Relaxed structures from a DFT study of these cases:
- tricarbonyl(trimethylenemethane)ruthenium adsorbed on a full inhibitor layer of butanethiol (bound by BuSH + OH* → C4H9S* + H2O; 3.8 per nm²) on a disordered RuO2 layer on Ru(0001), with 3.8 OH per nm² (a model of ruthenium's native oxide)
- the reaction [C4H9S]* + Ru(tmm)(CO)3 → [C4H9S]Ru(tmm)(CO)2* + CO (Ru(tmm)(CO)3 = tricarbonyl(trimethylenemethane)ruthenium) at a full inhibitor layer of butanethiol (bound by BuSH + OH* → C4H9S* + H2O; 3.8 per nm²) on a disordered RuO2 layer on Ru(0001), with 3.8 OH per nm² (a model of ruthenium's native oxide)
- the reaction Ru(tmm)(CO)3 → Ru(tmm)(CO)2* + CO (Ru(tmm)(CO)3 = tricarbonyl(trimethylenemethane)ruthenium) at a full inhibitor layer of butanethiol (bound by BuSH + OH* → C4H9S* + H2O; 3.8 per nm²) on a disordered RuO2 layer on Ru(0001), with 3.8 OH per nm² (a model of ruthenium's native oxide)
- tricarbonyl(trimethylenemethane)ruthenium adsorbed on a full inhibitor layer of butanethiol (bound by BuSH + OH* → C4H9S* + H2O; 3.8 per nm²), less one molecule per cell, on a disordered RuO2 layer on Ru(0001), with 3.8 OH per nm² (a model of ruthenium's native oxide)
- the reaction O-H* + Ru(tmm)(CO)3 → O-Ru(CO)3(tmm·H)* (Ru(tmm)(CO)3 = tricarbonyl(trimethylenemethane)ruthenium) at a full inhibitor layer of butanethiol (bound by BuSH + OH* → C4H9S* + H2O; 3.8 per nm²), less one molecule per cell, on a disordered RuO2 layer on Ru(0001), with 3.8 OH per nm² (a model of ruthenium's native oxide)
- the reaction [C4H9S]* + Ru(tmm)(CO)3 → [C4H9S]Ru(tmm)(CO)2* + CO (Ru(tmm)(CO)3 = tricarbonyl(trimethylenemethane)ruthenium) at a full inhibitor layer of butanethiol (bound by BuSH + OH* → C4H9S* + H2O; 3.8 per nm²), less one molecule per cell, on a disordered RuO2 layer on Ru(0001), with 3.8 OH per nm² (a model of ruthenium's native oxide)
- the reaction Ru(tmm)(CO)3 → Ru(tmm)(CO)2* + CO (Ru(tmm)(CO)3 = tricarbonyl(trimethylenemethane)ruthenium) at a full inhibitor layer of butanethiol (bound by BuSH + OH* → C4H9S* + H2O; 3.8 per nm²), less one molecule per cell, on a disordered RuO2 layer on Ru(0001), with 3.8 OH per nm² (a model of ruthenium's native oxide)

They can include metastable forms and reference structures, such as a clean host or a free molecule. Learned potentials proposed many of the starting structures, and made any amorphous part.

A slab (C30H60O31Ru92S6, net moment 0.6 μB), relaxed in r2SCAN+rVV10 with the first 25 atoms held:
219
Lattice="13.485 0 0 -6.7425 11.6784 0 0 0 30" pbc="T T F"
Ru 1.348 0.779 6
Ru 4.045 0.779 6
Ru 6.742 0.779 6
Ru 9.439 0.779 6
Ru 12.136 0.779 6
Ru 0 3.114 6
Ru 2.697 3.114 6
Ru 5.394 3.114 6
Ru 8.091 3.114 6
Ru 10.788 3.114 6
Ru -1.349 5.45 6
Ru 1.348 5.45 6
Ru 4.045 5.45 6
Ru 6.742 5.45 6
Ru 9.439 5.45 6
Ru -2.697 7.786 6
Ru 0 7.786 6
Ru 2.697 7.786 6
Ru 5.394 7.786 6
Ru 8.091 7.786 6
Ru -4.046 10.121 6
Ru -1.349 10.121 6
Ru 1.348 10.121 6
Ru 4.045 10.121 6
Ru 6.742 10.121 6
Ru 5.376 1.566 8.041
Ru -1.346 3.903 8.045
Ru 1.347 3.893 8.028
Ru 4.034 3.89 8.048
Ru 6.738 3.88 8.027
Ru 9.428 3.869 8.036
Ru -2.673 6.248 8.044
Ru 2.692 6.248 8.036
Ru 5.391 6.231 8.045
Ru 8.068 6.248 8.039
Ru -4.049 8.547 8.032
Ru 6.733 8.551 8.011
Ru -5.382 10.903 8.037
Ru 2.711 10.88 8.028
Ru 0.01 1.549 8.068
Ru 2.695 1.558 8.072
Ru 8.098 1.555 8.051
Ru 10.797 1.551 8.068
Ru -0.023 6.248 8.05
Ru -1.343 8.58 8.068
Ru 1.337 8.592 8.052
Ru 4.065 8.583 8.092
Ru -2.696 10.893 8.071
Ru -0.026 10.892 8.063
Ru 5.381 10.907 8.055
Ru 9.407 5.464 10.006
Ru 6.785 10.175 10.027
Ru 1.354 0.755 10.136
Ru 6.705 0.813 10.095
Ru 9.454 0.851 10.142
Ru 10.709 3.039 10.144
Ru 0.021 3.138 10.077
Ru 5.432 3.088 10.14
Ru 4.045 5.443 10.082
Ru 6.733 5.398 10.081
Ru 1.332 5.474 10.061
Ru -2.701 7.782 10.136
Ru 2.739 7.764 10.12
Ru -4.07 10.101 10.088
Ru 1.283 10.113 10.13
Ru 4.056 0.819 10.16
Ru 12.196 0.801 10.19
Ru 8.124 3.034 10.172
Ru 2.587 3.123 10.159
Ru -1.363 5.558 10.193
Ru 5.359 7.686 10.194
Ru -0.033 7.839 10.194
Ru 8.163 7.761 10.177
Ru -1.411 10.115 10.219
Ru 4.206 10.07 10.267
O 2.673 10.904 11.277
O -1.346 3.939 11.408
O 9.375 2.309 11.623
O 6.809 1.184 11.927
O 9.375 5.081 11.873
O 12.05 1.088 12.14
O 4.144 1.154 12.117
O 2.181 3.091 12.115
O 6.714 5.078 12.124
O 3.927 5.155 12.143
O 1.244 5.546 12.065
O 2.804 7.788 12.089
O 1.383 0.764 12.167
O 5.396 7.476 12.16
O 8.233 7.57 12.173
Ru 6.726 8.868 12.194
O -2.116 10.003 12.191
O 5.022 9.971 12.194
Ru 4.123 3.114 12.348
Ru 1.197 8.797 12.318
Ru -3.789 11.318 12.391
Ru 6.524 11.304 12.395
Ru 6.668 3.004 12.631
Ru -0.323 6.904 12.623
Ru -2.318 5.269 12.673
Ru -2.415 8.036 12.843
O -5.407 10.1 12.862
Ru 0.643 3.91 13.085
Ru 8.243 5.864 13.209
O 0.353 10.059 13.245
Ru 5.289 5.923 13.345
Ru 2.705 6.183 13.365
O 10.681 3.627 13.668
Ru 9.171 2.385 13.76
O 5.211 3.836 13.795
O -0.672 5.294 13.755
O -3.353 6.534 13.805
O 10.017 0.641 13.893
O 7.982 3.939 13.924
O 1.131 7.363 13.901
Ru 11.498 1.809 14.037
O -0.257 2.603 13.976
S 6.818 1.349 14.335
O 6.904 6.467 14.336
Ru -1.019 10.809 14.254
O -1.858 9.012 14.522
S 2.162 4.365 14.715
S -3.194 11.64 14.696
S 6.121 11.656 14.72
H 4.153 10.306 14.759
S 4.111 7.13 14.889
H -4.97 10.126 15.202
H 5.593 9.427 15.296
C 5.044 10.368 15.388
H 6.864 3.222 15.735
H 10.137 4.642 15.724
H 0.187 5.217 15.744
H 1.098 10.671 15.662
C -4.137 10.521 15.789
S 10.075 2.259 15.94
H 1.437 8.269 15.942
C 6.638 2.175 15.953
H -3.473 9.7 16.032
C 0.063 10.613 16.01
C 1.204 5.057 16.109
H 4.533 2.582 16.22
C -3.478 7.433 16.249
Ru -1.639 7.774 16.162
H 4.239 5.171 16.31
H 1.64 6.033 16.291
H 0.966 2.249 16.394
O 8.89 7.255 16.44
H 7.468 1.78 16.548
C 4.266 6.249 16.485
C 10.255 3.959 16.566
H 1.379 0.315 16.707
C 5.34 2.044 16.726
H -0.504 3.117 16.675
C 0.675 8.294 16.711
H 2.703 9.995 16.729
H -0.138 11.461 16.667
H 5.023 0.999 16.781
H 6.394 6.145 16.827
C -0.149 9.392 16.818
C 4.713 10.699 16.84
H 11.183 0.078 16.908
H -2.205 4.038 16.932
H 5.732 7.744 17.013
C -4.634 11.251 17.029
C 0.458 2.875 17.135
H 3.387 6.53 17.073
C 5.53 6.686 17.219
C 1.244 4.162 17.331
H 8.249 4.222 17.324
H 3.81 8.815 17.394
C 3.558 9.88 17.398
H 2.928 0.125 17.503
C -1.447 6.568 17.537
H 0.748 7.567 17.51
H 7.595 9.57 17.533
H 5.603 10.568 17.461
H 2.284 3.941 17.594
C -1.349 9.278 17.618
H -2.027 10.124 17.556
C 9.278 4.248 17.699
H 9.455 5.28 18.021
C 5.568 2.576 18.14
H 5.781 3.649 18.086
C -5.285 10.318 18.059
H 0.826 4.723 18.174
H -0.386 1.227 18.261
C 0.228 2.114 18.429
H 6.475 2.113 18.547
O -1.348 5.888 18.466
H -3.708 8.873 18.491
H 9.114 2.316 18.641
H -1.281 8.863 18.619
H 3.476 2.733 18.709
C 5.392 6.498 18.727
H -5.981 10.912 18.659
C 3.17 10.317 18.803
H 2.883 11.373 18.81
H 1.171 1.789 18.879
C 9.427 3.33 18.908
H 5.247 5.438 18.96
C -4.316 9.618 19.003
C 4.409 2.312 19.088
H 7.525 6.615 19.102
H 4.483 7.008 19.069
H 4.252 1.238 19.219
H -0.287 2.743 19.16
H 10.489 3.26 19.172
H 2.326 9.738 19.184
H 6.658 8.13 19.341
C 6.594 7.048 19.477
H 4.003 10.197 19.5
H -3.641 10.34 19.471
H -4.851 9.104 19.802
H 7.573 3.939 19.857
H 4.593 2.742 20.075
C 8.631 3.825 20.107
H 8.995 4.8 20.44
H 6.534 6.845 20.548
H 8.703 3.135 20.95

A slab (C31H60O32Ru92S6, net moment 1.7 μB), relaxed in r2SCAN+rVV10 with the first 25 atoms held:
221
Lattice="13.485 0 0 -6.7425 11.6784 0 0 0 30" pbc="T T F"
Ru 1.348 0.779 6
Ru 4.045 0.779 6
Ru 6.742 0.779 6
Ru 9.439 0.779 6
Ru 12.136 0.779 6
Ru 0 3.114 6
Ru 2.697 3.114 6
Ru 5.394 3.114 6
Ru 8.091 3.114 6
Ru 10.788 3.114 6
Ru -1.349 5.45 6
Ru 1.348 5.45 6
Ru 4.045 5.45 6
Ru 6.742 5.45 6
Ru 9.439 5.45 6
Ru -2.697 7.786 6
Ru 0 7.786 6
Ru 2.697 7.786 6
Ru 5.394 7.786 6
Ru 8.091 7.786 6
Ru -4.046 10.121 6
Ru -1.349 10.121 6
Ru 1.348 10.121 6
Ru 4.045 10.121 6
Ru 6.742 10.121 6
Ru 5.39 1.556 8.031
Ru 1.347 3.896 8.038
Ru 6.736 3.878 8.021
Ru 9.42 3.881 8.018
Ru -2.668 6.226 8.017
Ru -0.015 6.241 8.039
Ru 5.394 6.231 8.049
Ru 8.087 6.252 8.026
Ru -4.044 8.55 8.041
Ru -1.341 8.572 8.044
Ru 1.357 8.569 8.032
Ru 6.745 8.563 8.026
Ru -5.372 10.92 8.041
Ru -2.708 10.891 8.042
Ru 0.001 1.539 8.07
Ru 8.089 1.532 8.071
Ru 10.786 1.529 8.083
Ru 2.685 1.569 8.082
Ru -1.358 3.896 8.056
Ru 4.041 3.896 8.063
Ru 2.724 6.236 8.054
Ru 4.072 8.589 8.082
Ru -0.013 10.897 8.068
Ru 2.71 10.884 8.082
Ru 5.387 10.922 8.063
Ru 6.778 5.395 10.048
Ru 9.441 5.434 9.998
Ru 1.343 5.514 10.046
Ru 6.821 10.228 10.04
Ru 6.684 0.762 10.143
Ru 8.104 3.033 10.096
Ru 5.376 3.094 10.093
Ru 10.726 3.088 10.064
Ru -0.029 3.17 10.073
Ru -2.689 7.728 10.08
Ru -0.001 7.794 10.109
Ru 2.764 7.789 10.117
Ru 8.163 7.778 10.142
Ru 1.245 10.029 10.138
Ru -3.995 10.061 10.108
Ru 1.315 0.829 10.182
Ru 12.169 0.844 10.231
Ru 4.056 0.864 10.151
Ru 9.415 0.858 10.225
Ru 2.607 3.154 10.18
Ru -1.293 5.453 10.213
Ru 4.094 5.467 10.151
Ru 5.414 7.701 10.168
Ru -1.322 10.121 10.173
Ru 4.24 10.073 10.273
O 2.587 10.737 11.396
O -0.729 4.159 11.741
O 8.896 2.216 11.771
O -2.75 9.836 11.829
O 9.493 5.06 11.884
O 4.075 1.338 12.042
O 6.844 5.094 11.982
O 1.205 5.902 12.038
O 6.63 0.627 12.11
O 2.232 3.381 12.133
O 5.556 7.496 12.141
O 2.963 7.903 12.081
O 1.322 0.999 12.23
O 11.985 1.169 12.207
O 8.414 7.618 12.191
Ru 6.825 8.956 12.213
O 5.082 9.994 12.172
O 4.145 5.303 12.346
Ru 4.139 3.283 12.351
Ru 6.509 11.416 12.398
Ru -3.888 11.519 12.353
Ru -0.257 7.334 12.596
Ru -3 7.949 12.616
Ru 1.666 9.294 12.623
Ru -2.209 5.356 12.716
Ru -0.825 10.456 12.777
O -5.385 10.265 12.873
Ru 7.27 2.302 12.952
Ru 0.812 4.365 13.206
Ru 8.219 5.782 13.165
O 5.603 3.094 13.434
Ru 5.793 6.053 13.362
Ru 2.655 6.368 13.355
O -1.381 8.603 13.476
O 10.876 3.717 13.62
O -0.585 5.721 13.763
O -3.418 6.435 13.808
O 1.228 7.765 13.779
O 0.716 10.437 13.766
O 8.097 3.965 13.942
O 0.001 2.889 14.006
Ru 11.814 2.043 14.185
H 4.277 10.377 14.214
O 10.223 0.908 14.349
S -2.487 11.363 14.255
Ru 9.413 2.588 14.412
H -3.656 9.277 14.55
O 7.217 6.6 14.555
S 12.938 0.015 14.736
S 4.35 7.195 14.792
S 2.305 4.661 14.912
S 7.462 1.492 15.097
H 5.509 9.494 15.108
C 4.939 10.426 15.078
C -3.135 9.968 15.229
H -1.855 4.983 15.394
H 2.241 10.789 15.467
H -2.279 9.436 15.645
H -0.053 6.549 15.699
H 6.682 3.651 15.806
H -4.866 11.081 15.819
H 9.162 4.985 15.92
H 1.485 7.309 15.946
H 2.598 9.206 16.122
H 4.606 2.423 16.175
H 8.234 8.631 16.238
C 6.748 2.674 16.289
S 11.168 2.831 16.345
C 2.705 10.28 16.313
C -4.105 10.451 16.287
C -2.24 4.67 16.359
C 1.439 5.221 16.442
H 4.229 5.382 16.41
H 5.735 6.306 16.449
C 4.647 6.391 16.413
C 0.792 6.59 16.386
C 4.173 10.674 16.367
H -3.473 6.392 16.493
H 10.95 0.06 16.605
H 0.711 4.429 16.642
C 9.901 5.313 16.658
O 1.401 1.717 16.834
H -0.379 8.952 16.798
C 5.419 2.225 16.882
C -4.788 9.282 16.99
H -3.582 11.082 17.014
H 5.427 1.143 17.056
H 7.509 2.734 17.075
H -1.503 4.916 17.121
H -1.645 7.769 17.11
H 2.203 5.161 17.225
H 4.67 10.163 17.191
C 0.419 1.832 17.421
H 3.092 7.483 17.439
C -0.733 8.213 17.521
H -4.037 8.671 17.506
H 6.902 10.381 17.453
H 0.917 10.505 17.535
H 7.283 5.256 17.584
C 4.148 7.239 17.572
H 4.685 8.192 17.561
C 1.993 10.672 17.601
C 0.319 7.132 17.735
H 8.894 0.057 17.811
C 7.643 9.77 17.973
H 5.308 4.028 18.051
C 9.376 5.052 18.06
H 8.031 6.752 18.13
C 5.182 2.952 18.206
H 3.021 3.062 18.163
H 9.326 3.971 18.232
C 8.007 5.671 18.287
H 1.167 7.534 18.3
H -0.101 6.337 18.35
H -0.991 8.731 18.447
Ru -1.096 2.098 18.519
H 7.116 8.946 18.46
H 2.375 10.113 18.46
C 3.813 2.686 18.812
H 10.086 5.448 18.796
H -5.401 10.394 18.756
C 11.877 0.327 18.884
H 3.638 1.614 18.943
H 5.968 2.658 18.911
C 4.347 6.572 18.929
H 3.744 5.658 18.986
H 5.391 6.258 19.03
H -1.307 4.912 19.148
H 0.455 4.397 19.272
H 7.642 5.481 19.299
C -0.591 4.128 19.356
O 4.909 11.009 19.42
H 3.711 3.167 19.787
H 2.936 7.819 20.01
H 4.592 8.415 20.043
H 10.397 3.487 20.097
C 3.983 7.509 20.073
H 1.037 2.288 20.302
C 11.152 2.744 20.313
C -0.963 3.132 20.306
C -0.017 2.057 20.405
H 10.847 1.92 20.946
H -0.253 1.203 21.028
H 4.133 7.032 21.043
C 1.739 5.309 21.497
O 1.068 6.083 21.962

A slab (C30H60O31Ru92S6, net moment 1.7 μB), relaxed in r2SCAN+rVV10 with the first 25 atoms held:
219
Lattice="13.485 0 0 -6.7425 11.6784 0 0 0 30" pbc="T T F"
Ru 1.348 0.779 6
Ru 4.045 0.779 6
Ru 6.742 0.779 6
Ru 9.439 0.779 6
Ru 12.136 0.779 6
Ru 0 3.114 6
Ru 2.697 3.114 6
Ru 5.394 3.114 6
Ru 8.091 3.114 6
Ru 10.788 3.114 6
Ru -1.349 5.45 6
Ru 1.348 5.45 6
Ru 4.045 5.45 6
Ru 6.742 5.45 6
Ru 9.439 5.45 6
Ru -2.697 7.786 6
Ru 0 7.786 6
Ru 2.697 7.786 6
Ru 5.394 7.786 6
Ru 8.091 7.786 6
Ru -4.046 10.121 6
Ru -1.349 10.121 6
Ru 1.348 10.121 6
Ru 4.045 10.121 6
Ru 6.742 10.121 6
Ru 5.39 1.556 8.03
Ru 1.347 3.896 8.038
Ru 6.736 3.878 8.021
Ru 9.42 3.881 8.018
Ru -2.668 6.226 8.017
Ru -0.015 6.241 8.038
Ru 5.394 6.231 8.049
Ru 8.087 6.252 8.026
Ru -4.045 8.55 8.041
Ru -1.342 8.572 8.044
Ru 1.357 8.568 8.032
Ru 6.745 8.563 8.026
Ru -5.372 10.92 8.041
Ru -2.708 10.891 8.042
Ru 0.001 1.54 8.07
Ru 8.089 1.532 8.071
Ru 10.786 1.529 8.083
Ru 2.685 1.569 8.082
Ru -1.358 3.895 8.056
Ru 4.041 3.896 8.063
Ru 2.724 6.236 8.054
Ru 4.072 8.59 8.082
Ru -0.013 10.897 8.068
Ru 2.71 10.884 8.082
Ru 5.387 10.922 8.063
Ru 6.778 5.395 10.048
Ru 9.441 5.434 9.999
Ru 1.343 5.515 10.046
Ru 6.821 10.229 10.04
Ru 6.684 0.762 10.143
Ru 8.104 3.034 10.096
Ru 5.376 3.094 10.093
Ru 10.726 3.088 10.064
Ru -0.03 3.17 10.073
Ru -2.689 7.728 10.08
Ru -0.002 7.793 10.109
Ru 2.764 7.789 10.117
Ru 8.162 7.778 10.142
Ru 1.244 10.028 10.138
Ru -3.995 10.06 10.108
Ru 1.315 0.83 10.182
Ru 12.169 0.844 10.232
Ru 4.056 0.864 10.15
Ru 9.415 0.858 10.225
Ru 2.607 3.154 10.18
Ru -1.294 5.453 10.212
Ru 4.094 5.468 10.151
Ru 5.414 7.701 10.168
Ru -1.322 10.121 10.173
Ru 4.239 10.074 10.273
O 2.586 10.737 11.396
O -0.729 4.159 11.741
O 8.898 2.216 11.771
O -2.751 9.837 11.829
O 9.491 5.058 11.884
O 4.075 1.338 12.042
O 6.842 5.094 11.983
O 1.204 5.904 12.038
O 6.631 0.626 12.109
O 2.232 3.381 12.132
O 5.555 7.497 12.141
O 2.963 7.904 12.082
O 1.321 1 12.23
O 11.984 1.169 12.21
O 8.412 7.618 12.192
Ru 6.824 8.957 12.213
O 5.081 9.996 12.172
O 4.144 5.303 12.346
Ru 4.139 3.283 12.351
Ru 6.509 11.416 12.398
Ru -3.888 11.519 12.352
Ru -0.257 7.336 12.596
Ru -3.002 7.95 12.616
Ru 1.665 9.294 12.622
Ru -2.21 5.356 12.715
Ru -0.826 10.456 12.777
O -5.384 10.266 12.872
Ru 7.271 2.301 12.951
Ru 0.811 4.365 13.204
Ru 8.218 5.781 13.166
O 5.604 3.093 13.433
Ru 5.793 6.054 13.363
Ru 2.654 6.368 13.355
O -1.382 8.603 13.476
O 10.879 3.721 13.627
O -0.586 5.721 13.76
O -3.419 6.435 13.807
O 1.227 7.765 13.779
O 0.715 10.435 13.766
O 8.098 3.964 13.941
O 0.003 2.887 14.007
Ru 11.816 2.044 14.186
H 4.289 10.377 14.214
S -2.487 11.364 14.254
O 10.227 0.906 14.359
Ru 9.416 2.586 14.41
O 7.217 6.599 14.556
H -3.666 9.285 14.551
S 12.945 0.019 14.738
S 4.35 7.197 14.793
S 2.304 4.659 14.91
S 7.465 1.489 15.094
H 5.525 9.494 15.102
C 4.952 10.424 15.078
C -3.138 9.971 15.229
H -1.844 4.985 15.406
H 2.256 10.782 15.46
H -2.283 9.435 15.641
H -0.058 6.537 15.685
H 6.68 3.645 15.805
H -4.857 11.098 15.828
H 9.164 4.983 15.912
H 1.474 7.304 15.947
H 2.612 9.195 16.104
H 4.61 2.416 16.184
H 8.22 8.651 16.238
C 6.752 2.669 16.287
S 11.165 2.832 16.349
C 2.716 10.267 16.304
C -4.101 10.459 16.291
C -2.24 4.671 16.367
C 1.433 5.214 16.438
H 4.239 5.375 16.401
C 4.643 6.39 16.414
C 0.781 6.581 16.379
C 4.184 10.662 16.367
H 5.732 6.318 16.457
H -3.476 6.393 16.484
H 10.959 0.046 16.613
H 0.707 4.419 16.635
C 9.899 5.315 16.653
H -0.399 8.938 16.79
O 1.392 1.718 16.878
C 5.427 2.215 16.885
C -4.793 9.294 16.992
H -3.57 11.083 17.02
H 5.437 1.131 17.052
H 7.515 2.731 17.071
H -1.511 4.912 17.138
H -1.665 7.751 17.085
H 2.195 5.156 17.222
H 4.679 10.145 17.188
H 3.067 7.461 17.43
C 0.408 1.837 17.462
C -0.758 8.194 17.506
H -4.046 8.673 17.502
H 6.909 10.408 17.467
H 0.922 10.476 17.516
H 7.273 5.254 17.569
C 4.122 7.22 17.576
H 4.654 8.176 17.589
C 1.996 10.646 17.591
C 0.294 7.114 17.725
H 8.892 0.03 17.81
C 7.646 9.787 17.98
H 5.321 4.009 18.067
C 9.365 5.061 18.054
H 8.016 6.758 18.101
C 5.198 2.931 18.215
H 3.036 3.042 18.191
H 9.316 3.98 18.23
C 7.994 5.679 18.27
H -0.129 6.315 18.332
H 1.135 7.516 18.3
H -1.027 8.708 18.432
H 2.374 10.081 18.448
Ru -1.118 2.1 18.545
H 7.113 8.965 18.464
C 3.834 2.658 18.829
H 10.071 5.461 18.791
H -5.389 10.401 18.766
C 11.854 0.326 18.892
H 5.99 2.633 18.912
H 3.722 5.601 18.941
C 4.302 6.531 18.924
H 3.66 1.586 18.95
H 5.35 6.24 19.048
H -1.335 4.914 19.195
H 7.626 5.498 19.282
C -0.622 4.129 19.414
H 0.425 4.406 19.365
O 4.887 11.002 19.416
H 3.743 3.127 19.812
H 2.826 7.712 19.989
H 10.349 3.479 20.095
C 3.877 7.429 20.079
H 4.464 8.349 20.093
C 11.1 2.733 20.319
C -1.015 3.122 20.341
C -0.074 2.044 20.446
H 0.983 2.271 20.364
H 10.783 1.905 20.94
H 4.005 6.929 21.041
H -0.322 1.185 21.059

A slab (C27H52O33Ru92S5, net moment 1.7 μB), relaxed in r2SCAN+rVV10 with the first 25 atoms held:
209
Lattice="13.485 0 0 -6.7425 11.6784 0 0 0 30" pbc="T T F"
Ru 1.348 0.779 6
Ru 4.045 0.779 6
Ru 6.742 0.779 6
Ru 9.439 0.779 6
Ru 12.136 0.779 6
Ru 0 3.114 6
Ru 2.697 3.114 6
Ru 5.394 3.114 6
Ru 8.091 3.114 6
Ru 10.788 3.114 6
Ru -1.349 5.45 6
Ru 1.348 5.45 6
Ru 4.045 5.45 6
Ru 6.742 5.45 6
Ru 9.439 5.45 6
Ru -2.697 7.786 6
Ru 0 7.786 6
Ru 2.697 7.786 6
Ru 5.394 7.786 6
Ru 8.091 7.786 6
Ru -4.046 10.121 6
Ru -1.349 10.121 6
Ru 1.348 10.121 6
Ru 4.045 10.121 6
Ru 6.742 10.121 6
Ru 5.389 1.558 8.035
Ru 1.343 3.9 8.029
Ru 6.74 3.87 8.036
Ru 9.421 3.873 8.025
Ru -2.674 6.229 8.01
Ru -0.017 6.246 8.033
Ru 5.393 6.232 8.046
Ru 8.087 6.252 8.023
Ru -4.046 8.551 8.039
Ru -1.341 8.572 8.048
Ru 1.353 8.568 8.038
Ru 6.744 8.56 8.021
Ru -5.37 10.921 8.042
Ru -2.705 10.889 8.042
Ru 0.006 1.541 8.063
Ru 8.092 1.537 8.084
Ru 10.776 1.53 8.089
Ru 2.682 1.561 8.077
Ru -1.362 3.894 8.053
Ru 4.043 3.898 8.057
Ru 2.721 6.239 8.05
Ru 4.072 8.594 8.086
Ru -0.01 10.899 8.074
Ru 2.711 10.887 8.099
Ru 5.386 10.913 8.063
Ru 6.769 5.405 10.042
Ru 9.437 5.436 9.992
Ru 1.338 5.521 10.036
Ru 6.828 10.201 10.036
Ru 6.669 0.765 10.147
Ru 8.113 3.041 10.128
Ru 5.375 3.093 10.107
Ru 10.739 3.089 10.074
Ru -0.027 3.176 10.067
Ru 2.602 3.156 10.143
Ru 4.086 5.476 10.136
Ru -2.694 7.732 10.076
Ru -0.017 7.79 10.121
Ru 2.762 7.792 10.111
Ru 8.16 7.784 10.14
Ru 1.242 10.023 10.149
Ru -3.984 10.058 10.111
Ru 1.314 0.827 10.185
Ru 12.169 0.84 10.179
Ru 4.045 0.867 10.153
Ru 9.407 0.853 10.249
Ru -1.301 5.449 10.174
Ru 5.414 7.711 10.171
Ru -1.315 10.117 10.172
Ru 4.241 10.073 10.285
O 2.577 10.727 11.414
O -0.669 4.239 11.726
O -2.742 9.818 11.839
O 8.801 2.143 11.882
O 9.475 5.134 11.877
O 4.049 1.356 12.048
O 6.801 5.128 11.989
O 1.188 5.966 12.04
O 6.521 0.612 12.111
O 12.072 1.171 12.135
O 2.221 3.401 12.096
O 2.953 7.938 12.089
O 1.342 0.998 12.232
O 5.557 7.505 12.16
O 8.421 7.626 12.198
Ru 6.84 8.957 12.222
O 5.097 10.003 12.2
Ru 4.111 3.289 12.342
O 4.107 5.319 12.302
Ru 6.549 11.398 12.403
Ru -3.874 11.507 12.357
Ru -3.002 7.948 12.636
Ru -2.193 5.418 12.687
Ru -0.279 7.385 12.656
Ru 1.649 9.312 12.664
Ru -0.845 10.458 12.819
Ru 7.041 2.352 12.901
O -5.353 10.242 12.884
O 10.876 3.547 13.16
Ru 0.827 4.41 13.179
Ru 8.182 5.808 13.169
Ru 5.735 6.024 13.325
Ru 2.632 6.374 13.292
O 5.48 3.234 13.577
O -1.422 8.621 13.557
O 8.088 3.951 13.803
O -0.587 5.74 13.78
O -3.433 6.421 13.82
O 1.242 7.767 13.844
O 0.694 10.427 13.821
Ru 11.82 2.003 14.003
Ru 9.41 2.504 13.984
O -0.028 2.95 14.012
O 10.277 0.814 14.094
H 4.376 7.9 14.315
S -2.483 11.422 14.261
O 4.269 6.946 14.447
H 4.422 10.322 14.403
O 7.132 6.63 14.525
S 13.038 0.072 14.755
H -3.616 9.363 14.841
S 2.331 4.699 14.897
S 7.507 1.472 14.978
C 5.114 10.452 15.238
H -2.005 4.948 15.331
H 5.719 9.542 15.352
C -3.071 10.13 15.403
H 6.956 3.673 15.744
H 4.842 2.239 15.799
H 0.397 5.733 15.818
H -2.177 9.665 15.824
H 8.991 5.159 15.925
H 2.672 9.605 15.895
H -4.794 11.273 15.948
S 10.672 2.77 15.953
C 6.905 2.681 16.198
C -2.462 4.537 16.227
C 1.295 5.308 16.266
H 10.624 0.079 16.396
C -3.973 10.757 16.455
C 4.359 10.781 16.511
H -3.442 6.39 16.567
H 2.175 7.228 16.554
C 5.501 2.34 16.665
C 9.793 5.326 16.65
H 1.021 4.409 16.831
C 3.284 9.739 16.797
H -5.066 8.944 16.858
H 7.622 2.637 17.025
H 4.884 4.359 17.039
H -1.7 4.533 17.015
H 3.756 8.772 17.005
H -3.412 11.52 17.01
C 2.02 6.317 17.139
H 5.507 1.37 17.176
H 2.878 2.834 17.301
H -0.578 2.128 17.406
H 3.012 5.939 17.405
H -0.083 8.072 17.443
C -4.536 9.719 17.426
H 5.051 10.859 17.355
C 4.944 3.414 17.593
H 7.212 5.461 17.637
H 0.606 0.769 17.739
H -0.822 6.495 17.671
H -2.767 8.484 17.733
H 1.907 11.114 17.736
C 2.386 10.156 17.952
C 0.039 1.606 18.129
C 3.572 3.03 18.123
C 9.29 5.022 18.054
C -0.151 7.224 18.131
H 1.599 9.424 18.135
H -5.292 10.203 18.054
H 9.144 3.943 18.169
C 7.986 5.751 18.35
H 8.112 6.832 18.259
C -3.471 9.084 18.313
H 5.634 3.584 18.426
C 1.228 6.632 18.407
H 3.629 2.121 18.726
H 3.139 3.813 18.75
H 10.058 5.305 18.786
H -2.894 9.852 18.837
H 2.957 10.271 18.878
H 1.124 5.718 19.004
H 1.812 7.329 19.015
H -0.965 3.872 19.136
H -0.626 7.572 19.05
H -3.914 8.43 19.065
O 9.574 1.603 19.186
C 0.536 2.306 19.269
H 7.621 5.538 19.356
C 10.659 1.421 19.502
C -0.341 3.298 19.811
H 1.781 0.645 19.893
O 5.838 9.806 19.881
C 5.771 10.947 19.96
Ru 12.471 1.175 20.075
C 1.194 1.487 20.24
H -0.068 3.789 20.738
H 1.509 1.934 21.175
C 12.097 1.273 21.946
O 11.914 1.354 23.072
